Relaxed structures: Pt(111) on TiO2-ended BaTiO3(001) (cubic perovskite structure)

The metal film is strained to fit the substrate, and the learned potential PET-MAD placed it. DFT then relaxed the substrate's upper half and the film's two nearest planes, with the rest of the film rigid.

The substrate's slab alone (15 Ba, 45 O and 15 Ti atoms), relaxed in r2SCAN+rVV10:
75
Lattice="3.9824 3.9824 0 -7.9648 11.9472 0 0 0 30.3356" pbc="T T F"
Ba 0.006 0.007 5.522
O 1.987 1.987 5.5
Ba 0.006 3.989 5.522
O -1.995 5.97 5.5
O 1.987 5.97 5.5
Ba -3.976 7.972 5.522
Ba 0.006 7.972 5.522
O -5.978 9.952 5.5
O -1.995 9.952 5.5
Ba -3.976 11.954 5.522
O -0.008 1.987 7.413
Ti 2.004 2.006 7.386
O -1.995 3.974 7.413
O 1.987 3.974 7.413
Ti -1.978 5.988 7.386
O -0.008 5.969 7.413
Ti 2.004 5.988 7.386
O -1.995 7.957 7.413
Ti -5.96 9.97 7.386
O -3.99 9.952 7.413
Ti -1.978 9.97 7.386
O -0.008 9.952 7.413
O -5.978 11.939 7.413
O -1.995 11.939 7.413
O -3.99 13.934 7.413
Ba 0 0 9.457
O 1.991 1.991 9.457
Ba 0 3.982 9.457
O -1.991 5.974 9.457
O 1.991 5.974 9.457
Ba -3.982 7.965 9.457
Ba 0 7.965 9.457
O -5.974 9.956 9.457
O -1.991 9.956 9.457
Ba -3.982 11.947 9.457
Ti 1.924 1.923 11.411
O 0.051 2.019 11.436
O -1.964 4.033 11.435
O 2.019 4.033 11.435
Ti -2.06 5.905 11.411
Ti 1.923 5.905 11.411
O -3.932 6 11.435
O 0.05 6.001 11.436
O -1.964 8.015 11.436
Ti -6.041 9.889 11.412
Ti -2.06 9.888 11.411
O -3.931 9.983 11.436
O -5.946 11.998 11.435
O -1.964 11.998 11.436
O -3.931 13.966 11.435
O 2.018 2.016 13.444
O -1.969 5.996 13.445
O 2.015 5.997 13.445
O -5.949 9.983 13.444
O -1.968 9.98 13.446
Ba -0.015 3.966 13.521
Ba 3.968 3.969 13.52
Ba -0.016 7.948 13.52
Ba -3.998 7.95 13.522
Ba -3.995 11.933 13.521
Ti -2.067 5.897 15.317
Ti 1.914 5.898 15.319
Ti -6.045 9.888 15.319
Ti -2.064 9.881 15.318
Ti -6.043 13.865 15.319
O 0.109 2.054 15.445
O -1.93 4.082 15.444
O 2.054 4.09 15.445
O -3.882 6.034 15.445
O 0.1 6.034 15.442
O -1.931 8.066 15.442
O -3.882 10.019 15.445
O -5.91 12.049 15.444
O -1.929 12.05 15.444
O -3.881 14.003 15.444

The substrate's slab alone (15 Ba, 45 O and 15 Ti atoms), relaxed in r2SCAN+rVV10:
75
Lattice="3.9824 3.9824 0 -7.9648 11.9472 0 0 0 30.3356" pbc="T T F"
Ba 0.006 0.007 5.522
O 1.987 1.987 5.5
Ba 0.006 3.989 5.522
O -1.995 5.97 5.5
O 1.987 5.97 5.5
Ba -3.976 7.972 5.522
Ba 0.006 7.972 5.522
O -5.978 9.952 5.5
O -1.995 9.952 5.5
Ba -3.976 11.954 5.522
O -0.008 1.987 7.413
Ti 2.004 2.006 7.386
O -1.995 3.974 7.413
O 1.987 3.974 7.413
Ti -1.978 5.988 7.386
O -0.008 5.969 7.413
Ti 2.004 5.988 7.386
O -1.995 7.957 7.413
Ti -5.96 9.97 7.386
O -3.99 9.952 7.413
Ti -1.978 9.97 7.386
O -0.008 9.952 7.413
O -5.978 11.939 7.413
O -1.995 11.939 7.413
O -3.99 13.934 7.413
Ba 0 0 9.457
O 1.991 1.991 9.457
Ba 0 3.982 9.457
O -1.991 5.974 9.457
O 1.991 5.974 9.457
Ba -3.982 7.965 9.457
Ba 0 7.965 9.457
O -5.974 9.956 9.457
O -1.991 9.956 9.457
Ba -3.982 11.947 9.457
O -0.005 1.992 11.428
O -1.993 3.987 11.428
O 1.989 3.987 11.428
Ti -1.984 5.966 11.405
O -0.005 5.975 11.428
Ti 1.998 5.966 11.405
O -1.993 7.97 11.428
Ti -5.966 9.948 11.405
Ti -1.984 9.948 11.405
O -3.988 9.957 11.428
O -0.005 9.957 11.428
O -5.976 11.952 11.428
O -1.993 11.952 11.428
Ti -5.966 13.931 11.405
O -3.988 13.94 11.428
O 1.979 2.003 13.434
O -2.004 5.985 13.434
O 1.979 5.985 13.434
O -5.986 9.967 13.434
O -2.004 9.968 13.434
Ba 0.011 3.971 13.506
Ba -3.972 7.953 13.506
Ba 0.011 7.953 13.506
Ba -7.954 11.936 13.506
Ba -3.972 11.936 13.506
Ti -1.914 5.895 15.31
Ti 2.068 5.895 15.31
Ti -5.896 9.878 15.31
Ti -1.914 9.878 15.31
Ti -5.896 13.86 15.31
O -0.1 2.05 15.435
O -2.051 4.081 15.435
O 1.931 4.081 15.435
O -0.1 6.033 15.435
O -2.052 8.064 15.435
O -4.082 10.015 15.435
O -0.1 10.015 15.435
O -6.034 12.046 15.435
O -2.051 12.046 15.435
O -4.082 13.998 15.435

The strained film alone (48 Pt atoms), relaxed in r2SCAN+rVV10:
48
Lattice="3.9824 3.9824 0 -7.9648 11.9472 0 0 0 30.3356" pbc="T T F"
Pt 0.6 1.927 17.712
Pt 2.591 3.918 17.712
Pt -0.064 4.582 17.712
Pt -2.719 5.246 17.712
Pt 1.927 6.573 17.712
Pt -0.728 7.237 17.712
Pt -3.383 7.901 17.712
Pt -1.392 9.892 17.712
Pt -4.047 10.555 17.712
Pt -6.702 11.219 17.712
Pt -2.055 12.547 17.712
Pt -4.71 13.21 17.712
Pt -0.935 1.468 19.996
Pt 1.056 3.46 19.996
Pt -1.599 4.123 19.996
Pt 0.392 6.115 19.996
Pt -2.263 6.778 19.996
Pt -4.917 7.442 19.996
Pt -0.271 8.77 19.996
Pt -2.926 9.433 19.996
Pt -5.581 10.097 19.996
Pt -3.59 12.088 19.996
Pt -6.245 12.752 19.996
Pt -4.254 14.743 19.996
Pt 0.179 0.358 22.253
Pt 2.171 2.349 22.253
Pt -0.485 3.013 22.253
Pt 1.507 5.004 22.253
Pt -1.148 5.668 22.253
Pt -3.803 6.332 22.253
Pt 0.843 7.659 22.253
Pt -1.812 8.323 22.253
Pt -4.467 8.987 22.253
Pt -2.476 10.978 22.253
Pt -5.131 11.642 22.253
Pt -3.139 13.633 22.253
Pt 0.622 1.907 24.519
Pt 2.613 3.898 24.519
Pt -0.042 4.562 24.519
Pt -2.697 5.226 24.519
Pt 1.949 6.553 24.519
Pt -0.706 7.217 24.519
Pt -3.361 7.881 24.519
Pt -1.369 9.872 24.519
Pt -4.024 10.536 24.519
Pt -6.679 11.199 24.519
Pt -2.033 12.527 24.519
Pt -4.688 13.19 24.519
